Relaxed crystal structures

YScFe4 (F-43m), relaxed in PBE:
{"group": "F-43m", "cell": {"a": 7.113}, "sites": [["Sc", "4a", 0, 0, 0], ["Y", "4c", 0.25, 0.25, 0.25], ["Fe", "16e", 0.6254, 0.6254, 0.6254]]}
